Relaxed surfaces of Zr6Co2N (P21/c)

Miller indices refer to the conventional cell with roughly a = 5.8 Å, b = 6.3 Å, c = 10.6 Å, beta = 121.8°. A slab's termination, or an adsorbate's site, needn't be the most stable one. Unless it was free, the lattice is the bulk crystal's, which may come from another functional.

A (10-4) slab (16 Co, 8 N and 48 Zr atoms), relaxed in RPBE:
72
Lattice="6.3434 0 0 0 19.9304 0 0 0 24.4807" pbc="T T F"
Co 5.576 3.404 7.85
Co 3.939 13.369 7.85
Zr 4.256 8.106 7.984
Zr 5.259 18.071 7.984
Zr 3.408 4.515 8.147
Zr 6.107 14.48 8.147
N 0.019 0.022 8.247
N 3.153 9.987 8.247
Zr 4.436 1.176 8.294
Zr 5.079 11.141 8.294
Zr 1.172 8.863 8.379
Zr 2 18.829 8.379
Zr 1.067 1.904 8.683
Zr 0.249 5.635 8.733
Zr 2.105 11.869 8.683
Zr 2.923 15.6 8.733
Co 2.504 6.688 9.08
Co 0.668 16.653 9.08
Co 5.64 8.539 10.031
Co 3.875 18.504 10.031
Zr 5.219 3.307 10.566
Zr 3.373 9.658 10.635
Zr 4.296 13.272 10.566
Zr 6.142 19.623 10.635
N 0.041 5.24 10.933
Zr 4.352 6.354 10.864
N 3.131 15.205 10.933
Zr 5.164 16.32 10.864
Zr 2.062 4.087 10.956
Zr 1.11 14.052 10.956
Zr 2.982 0.754 11.282
Zr 1.139 7.187 11.291
Zr 0.19 10.719 11.282
Zr 2.033 17.152 11.291
Co 0.743 1.89 11.598
Co 2.429 11.855 11.598
Co 3.914 3.79 12.883
Co 5.601 13.755 12.883
Zr 6.154 4.926 13.199
Zr 5.204 8.458 13.19
Zr 3.361 14.892 13.199
Zr 4.311 18.424 13.19
N 3.212 0.441 13.547
Zr 5.233 1.594 13.524
N 6.303 10.406 13.547
Zr 4.282 11.559 13.524
Zr 1.992 9.291 13.617
Zr 1.18 19.256 13.617
Zr 2.97 5.987 13.846
Zr 0.201 15.953 13.846
Zr 2.047 2.373 13.914
Zr 1.124 12.338 13.914
Co 0.703 7.107 14.45
Co 2.468 17.072 14.45
Co 3.839 8.958 15.4
Co 5.676 18.923 15.4
Zr 3.421 0.045 15.747
Zr 6.094 10.01 15.747
Zr 4.239 3.777 15.798
Zr 5.276 13.742 15.798
Zr 5.171 6.782 16.102
Zr 4.344 16.747 16.102
Zr 1.264 4.505 16.187
N 3.191 5.659 16.233
Zr 1.907 14.47 16.187
N 6.324 15.624 16.233
Zr 0.237 1.165 16.333
Zr 2.935 11.13 16.333
Zr 2.087 7.54 16.497
Zr 1.084 17.505 16.497
Co 2.404 2.277 16.631
Co 0.768 12.242 16.631

A (10-4) slab with H added as an adsorbate (16 Co, 1 H, 8 N and 48 Zr atoms), relaxed in RPBE with the first 36 atoms held:
73
Lattice="6.3434 0 0 0 19.9304 0 0 0 24.4807" pbc="T T F"
Co 5.576 3.404 6.6
Co 3.939 13.369 6.6
Zr 4.256 8.106 6.734
Zr 5.259 18.071 6.734
Zr 3.408 4.515 6.897
Zr 6.107 14.48 6.897
N 0.019 0.022 6.997
Zr 4.436 1.176 7.044
N 3.153 9.987 6.997
Zr 5.079 11.141 7.044
Zr 1.172 8.863 7.129
Zr 2 18.829 7.129
Zr 1.067 1.904 7.433
Zr 2.105 11.869 7.433
Zr 0.249 5.635 7.483
Zr 2.923 15.6 7.483
Co 2.504 6.688 7.83
Co 0.668 16.653 7.83
Co 5.64 8.539 8.781
Co 3.875 18.504 8.781
Zr 5.219 3.307 9.316
Zr 4.296 13.272 9.316
Zr 3.373 9.658 9.385
Zr 6.142 19.623 9.385
Zr 4.352 6.354 9.614
Zr 5.164 16.32 9.614
Zr 2.062 4.087 9.706
N 0.041 5.24 9.683
Zr 1.11 14.052 9.706
N 3.131 15.205 9.683
Zr 2.982 0.754 10.032
Zr 1.139 7.187 10.041
Zr 0.19 10.719 10.032
Zr 2.033 17.152 10.041
Co 0.743 1.89 10.348
Co 2.429 11.855 10.348
Co 3.915 3.8 11.642
Co 5.607 13.762 11.635
Zr 6.163 4.911 11.934
Zr 3.359 14.892 11.947
Zr 4.312 18.425 11.94
Zr 5.188 8.473 11.96
N 3.215 0.442 12.298
Zr 5.235 1.598 12.275
N 6.307 10.405 12.311
Zr 4.286 11.562 12.269
Zr 1.985 9.269 12.366
Zr 1.182 19.259 12.366
Zr 2.973 6.007 12.59
Zr 0.201 15.961 12.596
Zr 2.054 2.374 12.662
Zr 1.123 12.326 12.67
Co 0.632 7.073 13.168
Co 2.472 17.072 13.199
Co 3.802 8.983 14.172
Co 5.678 18.934 14.153
Zr 3.425 0.051 14.499
Zr 4.244 3.803 14.548
Zr 6.104 9.981 14.534
Zr 5.28 13.75 14.542
Zr 1.263 4.511 14.906
Zr 1.905 14.476 14.941
Zr 4.344 16.757 14.854
N 3.206 5.693 14.955
Zr 5.133 6.887 14.964
N 6.323 15.637 14.982
Zr 0.237 1.184 15.079
Zr 2.971 11.182 15.079
Zr 1.989 7.538 15.211
Zr 1.088 17.514 15.244
Co 0.771 12.244 15.349
Co 2.416 2.294 15.365
H 0.106 8.33 15.94

A (10-4) slab with H added as an adsorbate (16 Co, 1 H, 8 N and 48 Zr atoms), relaxed in RPBE with the first 36 atoms held:
73
Lattice="6.3434 0 0 0 19.9304 0 0 0 24.4807" pbc="T T F"
Co 5.576 3.404 6.6
Co 3.939 13.369 6.6
Zr 4.256 8.106 6.734
Zr 5.259 18.071 6.734
Zr 3.408 4.515 6.897
Zr 6.107 14.48 6.897
N 0.019 0.022 6.997
Zr 4.436 1.176 7.044
N 3.153 9.987 6.997
Zr 5.079 11.141 7.044
Zr 1.172 8.863 7.129
Zr 2 18.829 7.129
Zr 1.067 1.904 7.433
Zr 2.105 11.869 7.433
Zr 0.249 5.635 7.483
Zr 2.923 15.6 7.483
Co 2.504 6.688 7.83
Co 0.668 16.653 7.83
Co 5.64 8.539 8.781
Co 3.875 18.504 8.781
Zr 5.219 3.307 9.316
Zr 4.296 13.272 9.316
Zr 3.373 9.658 9.385
Zr 6.142 19.623 9.385
Zr 4.352 6.354 9.614
Zr 5.164 16.32 9.614
Zr 2.062 4.087 9.706
N 0.041 5.24 9.683
Zr 1.11 14.052 9.706
N 3.131 15.205 9.683
Zr 2.982 0.754 10.032
Zr 1.139 7.187 10.041
Zr 0.19 10.719 10.032
Zr 2.033 17.152 10.041
Co 0.743 1.89 10.348
Co 2.429 11.855 10.348
Co 5.602 13.756 11.629
Co 3.91 3.783 11.657
Zr 6.154 4.924 11.946
Zr 5.193 8.46 11.946
Zr 3.36 14.889 11.947
Zr 4.312 18.42 11.937
N 3.218 0.437 12.297
Zr 5.237 1.587 12.275
N 6.3 10.408 12.296
Zr 4.276 11.56 12.27
Zr 1.985 9.288 12.358
Zr 1.188 19.252 12.365
Zr 2.986 5.981 12.601
Zr 0.199 15.952 12.597
Zr 2.053 2.368 12.666
Zr 1.12 12.34 12.661
Co 0.679 7.113 13.204
Co 2.472 17.065 13.198
Co 5.677 18.911 14.137
Co 3.832 8.99 14.151
Zr 3.437 0.05 14.501
Zr 6.088 10.019 14.494
Zr 5.274 13.742 14.544
Zr 4.281 3.778 14.568
Zr 1.246 4.539 14.938
Zr 5.16 6.766 14.87
Zr 1.904 14.469 14.937
Zr 4.347 16.745 14.854
N 3.156 5.658 14.96
N 6.323 15.624 14.982
Zr 0.266 1.141 15.066
Zr 2.938 11.153 15.088
Zr 2.083 7.569 15.22
Zr 1.089 17.505 15.243
Co 2.428 2.289 15.363
Co 0.765 12.245 15.39
H 5.675 4.861 15.762

A (10-4) slab with CO added as an adsorbate (1 C, 16 Co, 8 N, 1 O and 48 Zr atoms), relaxed in RPBE with the first 36 atoms held:
74
Lattice="6.3434 0 0 0 19.9304 0 0 0 24.4807" pbc="T T F"
Co 5.576 3.404 6.6
Co 3.939 13.369 6.6
Zr 4.256 8.106 6.734
Zr 5.259 18.071 6.734
Zr 3.408 4.515 6.897
Zr 6.107 14.48 6.897
N 0.019 0.022 6.997
Zr 4.436 1.176 7.044
N 3.153 9.987 6.997
Zr 5.079 11.141 7.044
Zr 1.172 8.863 7.129
Zr 2 18.829 7.129
Zr 1.067 1.904 7.433
Zr 2.105 11.869 7.433
Zr 0.249 5.635 7.483
Zr 2.923 15.6 7.483
Co 2.504 6.688 7.83
Co 0.668 16.653 7.83
Co 5.64 8.539 8.781
Co 3.875 18.504 8.781
Zr 5.219 3.307 9.316
Zr 4.296 13.272 9.316
Zr 3.373 9.658 9.385
Zr 6.142 19.623 9.385
Zr 4.352 6.354 9.614
Zr 5.164 16.32 9.614
Zr 2.062 4.087 9.706
N 0.041 5.24 9.683
Zr 1.11 14.052 9.706
N 3.131 15.205 9.683
Zr 2.982 0.754 10.032
Zr 1.139 7.187 10.041
Zr 0.19 10.719 10.032
Zr 2.033 17.152 10.041
Co 0.743 1.89 10.348
Co 2.429 11.855 10.348
Co 3.908 3.802 11.629
Co 5.608 13.754 11.645
Zr 6.152 4.928 11.944
Zr 5.187 8.455 11.927
Zr 3.357 14.887 11.941
Zr 4.362 18.449 11.957
N 3.229 0.459 12.289
Zr 5.257 1.619 12.268
N 6.272 10.398 12.298
Zr 4.264 11.587 12.32
Zr 1.973 9.285 12.361
Zr 1.204 19.235 12.38
Zr 2.968 5.995 12.597
Zr 0.22 15.975 12.565
Zr 2.059 2.379 12.658
Zr 1.08 12.31 12.671
Co 2.584 17.074 13.144
Co 0.687 7.103 13.189
Co 3.804 8.956 14.136
Co 5.753 19.049 14.176
Zr 3.468 0.108 14.483
Zr 4.244 3.787 14.548
Zr 6.049 9.959 14.5
Zr 5.143 13.857 14.788
N 0.058 15.697 14.795
Zr 1.258 4.508 14.929
Zr 5.162 6.782 14.851
Zr 1.908 14.439 14.91
N 3.181 5.662 14.982
Zr 4.464 16.823 14.985
Zr 2.864 11.105 15.089
Zr 0.265 1.203 15.152
Zr 2.062 7.535 15.243
Zr 1.247 17.444 15.223
Co 0.679 12.196 15.306
Co 2.423 2.3 15.385
C 3.759 14.943 15.999
O 2.818 15.943 16.335

A (10-4) slab with CO added as an adsorbate (1 C, 16 Co, 8 N, 1 O and 48 Zr atoms), relaxed in RPBE with the first 36 atoms held:
74
Lattice="6.3434 0 0 0 19.9304 0 0 0 24.4807" pbc="T T F"
Co 5.576 3.404 6.6
Co 3.939 13.369 6.6
Zr 4.256 8.106 6.734
Zr 5.259 18.071 6.734
Zr 3.408 4.515 6.897
Zr 6.107 14.48 6.897
N 0.019 0.022 6.997
Zr 4.436 1.176 7.044
N 3.153 9.987 6.997
Zr 5.079 11.141 7.044
Zr 1.172 8.863 7.129
Zr 2 18.829 7.129
Zr 1.067 1.904 7.433
Zr 2.105 11.869 7.433
Zr 0.249 5.635 7.483
Zr 2.923 15.6 7.483
Co 2.504 6.688 7.83
Co 0.668 16.653 7.83
Co 5.64 8.539 8.781
Co 3.875 18.504 8.781
Zr 5.219 3.307 9.316
Zr 4.296 13.272 9.316
Zr 3.373 9.658 9.385
Zr 6.142 19.623 9.385
Zr 4.352 6.354 9.614
Zr 5.164 16.32 9.614
Zr 2.062 4.087 9.706
N 0.041 5.24 9.683
Zr 1.11 14.052 9.706
N 3.131 15.205 9.683
Zr 2.982 0.754 10.032
Zr 1.139 7.187 10.041
Zr 0.19 10.719 10.032
Zr 2.033 17.152 10.041
Co 0.743 1.89 10.348
Co 2.429 11.855 10.348
Co 5.599 13.747 11.619
Co 3.894 3.788 11.668
Zr 6.162 4.924 11.942
Zr 5.206 8.471 11.937
Zr 3.362 14.884 11.941
Zr 4.301 18.428 11.95
Zr 5.204 1.591 12.252
N 6.308 10.414 12.294
Zr 4.282 11.562 12.265
Zr 1.202 19.221 12.349
N 3.202 0.444 12.36
Zr 1.991 9.295 12.354
Zr 2.992 6.021 12.597
Zr 0.203 15.937 12.578
Zr 2.021 2.345 12.716
Zr 1.129 12.347 12.652
Co 0.686 7.119 13.203
Co 2.48 17.064 13.197
Co 3.84 8.992 14.136
Co 5.736 18.928 14.061
Zr 6.098 10.053 14.494
Zr 5.284 13.728 14.533
Zr 3.478 0.013 14.604
Zr 4.34 3.85 14.573
Zr 4.364 16.731 14.82
Zr 5.165 6.871 14.881
Zr 1.918 14.461 14.934
Zr 1.301 4.565 14.963
N 3.19 5.721 14.975
N 6.334 15.611 14.96
Zr 2.941 11.15 15.082
Zr 0.076 1.273 15.201
Zr 2.074 7.597 15.231
Zr 1.106 17.484 15.216
Co 2.428 2.372 15.317
Co 0.78 12.254 15.413
C 4.288 2.042 15.819
O 4.616 0.881 16.427

A (10-4) slab with CO added as an adsorbate (1 C, 16 Co, 8 N, 1 O and 48 Zr atoms), relaxed in RPBE with the first 36 atoms held:
74
Lattice="6.3434 0 0 0 19.9304 0 0 0 24.4807" pbc="T T F"
Co 5.576 3.404 6.6
Co 3.939 13.369 6.6
Zr 4.256 8.106 6.734
Zr 5.259 18.071 6.734
Zr 3.408 4.515 6.897
Zr 6.107 14.48 6.897
N 0.019 0.022 6.997
Zr 4.436 1.176 7.044
N 3.153 9.987 6.997
Zr 5.079 11.141 7.044
Zr 1.172 8.863 7.129
Zr 2 18.829 7.129
Zr 1.067 1.904 7.433
Zr 2.105 11.869 7.433
Zr 0.249 5.635 7.483
Zr 2.923 15.6 7.483
Co 2.504 6.688 7.83
Co 0.668 16.653 7.83
Co 5.64 8.539 8.781
Co 3.875 18.504 8.781
Zr 5.219 3.307 9.316
Zr 4.296 13.272 9.316
Zr 3.373 9.658 9.385
Zr 6.142 19.623 9.385
Zr 4.352 6.354 9.614
Zr 5.164 16.32 9.614
Zr 2.062 4.087 9.706
N 0.041 5.24 9.683
Zr 1.11 14.052 9.706
N 3.131 15.205 9.683
Zr 2.982 0.754 10.032
Zr 1.139 7.187 10.041
Zr 0.19 10.719 10.032
Zr 2.033 17.152 10.041
Co 0.743 1.89 10.348
Co 2.429 11.855 10.348
Co 3.906 3.802 11.622
Co 5.598 13.757 11.697
Zr 6.151 4.93 11.944
Zr 5.188 8.446 11.923
Zr 3.357 14.88 11.939
Zr 4.365 18.47 11.945
N 3.229 0.47 12.291
Zr 5.256 1.626 12.262
N 6.271 10.395 12.293
Zr 4.256 11.558 12.308
Zr 1.968 9.284 12.358
Zr 1.216 19.233 12.398
Zr 2.972 5.988 12.601
Zr 0.229 15.99 12.566
Zr 2.056 2.386 12.658
Zr 1.079 12.309 12.691
Co 2.572 17.093 13.09
Co 0.69 7.094 13.196
Co 3.816 8.926 14.125
Co 5.728 19.076 14.2
Zr 3.476 0.14 14.478
Zr 6.061 9.951 14.493
Zr 4.241 3.776 14.553
Zr 5.162 13.828 14.605
N 0.049 15.654 14.807
Zr 1.255 4.506 14.936
Zr 5.163 6.769 14.857
Zr 4.462 16.85 14.91
N 3.182 5.651 14.989
Zr 1.88 14.465 14.968
Zr 2.827 11.041 15.059
Zr 0.251 1.223 15.163
Zr 2.065 7.53 15.247
Co 0.599 12.213 15.336
Zr 1.278 17.389 15.34
Co 2.408 2.304 15.403
O 3.741 15.059 16.091
C 2.773 16.1 16.203
